Relaxed structures: P63/mmc Re(0001) on P63/mmc GaSe(0001)

13 cells of Re(0001) on 7 of GaSe(0001), with [52-70] along [5-4-10]; the film is strained by +0.2% and +0.2% in the plane and −0.1% along its normal. The learned potential PET-MAD placed the film on the substrate, for up to three pairs of terminations. DFT then relaxed up to 6 Å on each side of the interface, with the rest of the substrate held and the rest of the film rigid, and the same atoms of each slab alone.

The interface (Ga42Re78Se42), relaxed in r2SCAN+rVV10:
162
Lattice="-1.8787 9.7623 0 -7.515 -6.5082 0 0 0 48" pbc="T T F"
Se -7.516 -4.335 6.842
Se -5.637 -1.081 6.842
Se -1.88 -1.081 6.842
Se -7.516 2.173 6.842
Se -3.759 2.173 6.842
Se -5.637 5.427 6.842
Se -1.88 5.427 6.842
Ga -7.517 -2.167 8.006
Ga -3.76 -2.167 8.006
Ga -5.638 1.087 8.006
Ga -1.881 1.087 8.006
Ga -7.517 4.341 8.006
Ga -3.76 4.341 8.006
Ga -1.881 7.596 8.006
Ga -7.514 -2.17 10.447
Ga -3.756 -2.17 10.447
Ga -5.635 1.085 10.447
Ga -1.878 1.085 10.447
Ga -7.514 4.339 10.447
Ga -3.756 4.339 10.447
Ga -1.878 7.593 10.447
Se -7.515 -4.339 11.608
Se -5.636 -1.085 11.608
Se -1.879 -1.085 11.608
Se -7.515 2.169 11.608
Se -3.758 2.169 11.608
Se -5.636 5.423 11.608
Se -1.879 5.423 11.608
Se -7.515 -2.169 14.867
Se -3.758 -2.169 14.867
Se -5.636 1.085 14.867
Se -1.879 1.085 14.867
Se -7.515 4.339 14.867
Se -3.757 4.339 14.867
Se -1.879 7.593 14.867
Ga -7.515 -4.339 16.027
Ga -5.636 -1.085 16.027
Ga -1.879 -1.085 16.027
Ga -7.515 2.169 16.027
Ga -3.758 2.169 16.027
Ga -5.636 5.423 16.027
Ga -1.879 5.423 16.027
Ga -7.515 -4.339 18.46
Ga -5.636 -1.085 18.46
Ga -1.879 -1.085 18.46
Ga -7.515 2.169 18.46
Ga -3.758 2.169 18.46
Ga -5.636 5.423 18.46
Ga -1.879 5.423 18.46
Se -7.515 -2.169 19.62
Se -3.758 -2.169 19.62
Se -5.636 1.085 19.62
Se -1.879 1.085 19.62
Se -7.515 4.339 19.62
Se -3.757 4.339 19.62
Se -1.879 7.593 19.62
Se -7.515 -4.339 22.879
Se -5.636 -1.085 22.879
Se -1.879 -1.085 22.879
Se -7.515 2.169 22.879
Se -3.758 2.169 22.879
Se -5.636 5.423 22.879
Se -1.879 5.423 22.879
Ga -5.639 1.078 24.01
Ga -1.876 1.087 24.047
Ga -7.521 4.346 24.014
Ga -3.75 4.342 24.01
Ga -7.515 -2.169 24.059
Ga -3.76 -2.167 24.052
Ga -1.881 7.592 24.055
Ga -5.631 1.053 26.429
Ga -7.542 4.343 26.439
Ga -3.742 4.349 26.43
Ga -7.514 -2.18 26.523
Ga -3.748 -2.142 26.532
Ga -1.856 1.076 26.521
Ga -1.909 7.586 26.543
Se -7.468 2.187 27.636
Se -3.797 2.19 27.625
Se -5.635 5.372 27.634
Se -7.497 -4.328 27.815
Se -5.657 -1.076 27.794
Se -1.88 5.388 27.794
Se -1.891 -1.057 27.874
Re -6.352 -4.697 30.227
Re -5.882 0.034 30.221
Re -4.279 2.304 30.185
Re -7.07 2.538 30.187
Re -2.704 4.586 30.224
Re -5.474 4.839 30.186
Re -4.736 -2.436 30.266
Re -7.483 -2.193 30.284
Re -3.127 -0.204 30.272
Re -8.65 0.303 30.272
Re -1.55 2.055 30.26
Re -3.874 7.08 30.295
Re -2.295 9.305 30.285
Re -6.183 -3.127 32.326
Re -4.603 -0.859 32.329
Re -7.338 -0.613 32.328
Re -0.248 1.135 32.331
Re -3.012 1.391 32.323
Re -5.753 1.642 32.299
Re -8.489 1.881 32.331
Re -1.423 3.635 32.324
Re -4.174 3.879 32.297
Re -6.9 4.127 32.297
Re -2.577 6.125 32.337
Re -5.325 6.378 32.328
Re -1.852 -1.118 32.357
Re -6.326 -4.709 34.645
Re -4.739 -2.45 34.648
Re -7.488 -2.203 34.644
Re -5.897 0.055 34.646
Re -8.646 0.3 34.648
Re -1.56 2.048 34.647
Re -4.309 2.304 34.641
Re -7.051 2.551 34.645
Re -2.723 4.551 34.647
Re -5.467 4.803 34.642
Re -3.15 -0.197 34.654
Re -3.877 7.058 34.654
Re -2.281 9.308 34.655
Re -6.198 -3.135 36.789
Re -1.863 -1.132 36.789
Re -4.608 -0.882 36.789
Re -7.354 -0.632 36.789
Re -0.273 1.121 36.789
Re -3.019 1.371 36.789
Re -5.765 1.621 36.789
Re -8.51 1.872 36.789
Re -1.429 3.624 36.789
Re -4.175 3.874 36.789
Re -6.921 4.124 36.789
Re -2.585 6.127 36.789
Re -5.331 6.377 36.789
Re -6.343 -4.72 39.049
Re -4.753 -2.467 39.049
Re -7.499 -2.217 39.049
Re -3.164 -0.214 39.049
Re -5.91 0.036 39.049
Re -8.655 0.287 39.049
Re -1.574 2.039 39.049
Re -4.32 2.289 39.049
Re -7.066 2.539 39.049
Re -2.73 4.542 39.049
Re -5.476 4.792 39.049
Re -3.886 7.045 39.049
Re -2.297 9.298 39.049
Re -6.199 -3.134 41.161
Re -1.864 -1.131 41.161
Re -4.609 -0.881 41.161
Re -7.355 -0.63 41.161
Re -0.274 1.122 41.161
Re -3.02 1.372 41.161
Re -5.766 1.623 41.161
Re -8.512 1.873 41.161
Re -1.43 3.625 41.161
Re -4.176 3.875 41.161
Re -6.922 4.126 41.161
Re -2.586 6.128 41.161
Re -5.332 6.378 41.161

The strained slab of P63/mmc Re(0001) alone (Re78), relaxed in r2SCAN+rVV10:
78
Lattice="-1.8787 9.7623 0 -7.515 -6.5082 0 0 0 24" pbc="T T F"
Re -6.316 -4.698 6.553
Re -4.727 -2.445 6.553
Re -7.472 -2.195 6.553
Re -3.137 -0.192 6.553
Re -5.883 0.058 6.553
Re -8.629 0.308 6.553
Re -1.547 2.061 6.553
Re -4.293 2.311 6.553
Re -7.039 2.561 6.553
Re -2.703 4.564 6.553
Re -5.449 4.814 6.553
Re -3.86 7.067 6.553
Re -2.27 9.32 6.553
Re -6.175 -3.124 8.636
Re -1.839 -1.122 8.636
Re -4.585 -0.871 8.636
Re -7.331 -0.621 8.636
Re -0.249 1.131 8.636
Re -2.995 1.381 8.636
Re -5.741 1.632 8.636
Re -8.487 1.882 8.636
Re -1.406 3.634 8.636
Re -4.152 3.885 8.636
Re -6.897 4.135 8.636
Re -2.562 6.138 8.636
Re -5.308 6.388 8.636
Re -6.324 -4.686 10.949
Re -4.734 -2.433 10.949
Re -7.48 -2.182 10.949
Re -3.144 -0.18 10.949
Re -5.89 0.07 10.949
Re -8.636 0.321 10.949
Re -1.555 2.073 10.949
Re -4.3 2.323 10.949
Re -7.046 2.574 10.949
Re -2.711 4.576 10.949
Re -5.457 4.826 10.949
Re -3.867 7.079 10.949
Re -2.277 9.332 10.949
Re -6.188 -3.114 13.104
Re -1.852 -1.111 13.104
Re -4.598 -0.861 13.104
Re -7.344 -0.611 13.104
Re -0.263 1.141 13.104
Re -3.009 1.392 13.104
Re -5.754 1.642 13.104
Re -8.5 1.892 13.104
Re -1.419 3.645 13.104
Re -4.165 3.895 13.104
Re -6.911 4.145 13.104
Re -2.575 6.148 13.104
Re -5.321 6.398 13.104
Re -6.333 -4.699 15.364
Re -4.743 -2.446 15.364
Re -7.489 -2.196 15.364
Re -3.154 -0.193 15.364
Re -5.9 0.057 15.364
Re -8.645 0.307 15.364
Re -1.564 2.06 15.364
Re -4.31 2.31 15.364
Re -7.056 2.56 15.364
Re -2.72 4.563 15.364
Re -5.466 4.813 15.364
Re -3.876 7.066 15.364
Re -2.287 9.319 15.364
Re -6.189 -3.113 17.477
Re -1.854 -1.11 17.477
Re -4.599 -0.86 17.477
Re -7.345 -0.61 17.477
Re -0.264 1.143 17.477
Re -3.01 1.393 17.477
Re -5.756 1.643 17.477
Re -8.501 1.894 17.477
Re -1.42 3.646 17.477
Re -4.166 3.896 17.477
Re -6.912 4.146 17.477
Re -2.576 6.149 17.477
Re -5.322 6.399 17.477
